Relaxed crystal structures

Sr3VO5 (P4/ncc), relaxed in r2SCAN:
{"group": "P4/ncc", "origin": 2, "cell": {"a": 7.028, "c": 11.319}, "sites": [["Sr", "8f", 0.5594, 0.4406, 0.25], ["Sr", "4c", 0.25, 0.25, 0.0098], ["V", "4b", 0.75, 0.25, 0], ["O", "16g", 0.9238, 0.3414, 0.1], ["O", "4c", 0.25, 0.25, 0.2946]]}

Sr3VO5 (P4212), relaxed in r2SCAN:
{"group": "P42_12", "cell": {"a": 6.994, "c": 11.358}, "sites": [["Sr", "2c", 0, 0.5, 0.2284], ["Sr", "2c", 0, 0.5, 0.7546], ["Sr", "4e", 0.1826, 0.1826, 0], ["Sr", "4f", 0.3022, 0.3022, 0.5], ["V", "4d", 0, 0, 0.2521], ["O", "2c", 0, 0.5, 0.4422], ["O", "2c", 0, 0.5, 0.9745], ["O", "8g", 0.0776, 0.1817, 0.6503], ["O", "8g", 0.1111, 0.8386, 0.1501]]}

Sr3V2O8 (R-3c), relaxed in r2SCAN:
{"group": "R-3c", "cell": {"a": 5.621, "c": 40.181}, "sites": [["Sr", "6a", 0, 0, 0.25], ["Sr", "12c", 0, 0, 0.1492], ["V", "12c", 0, 0, 0.0469], ["O", "12c", 0, 0, 0.0889], ["O", "36f", 0.0031, 0.4679, 0.134]]}
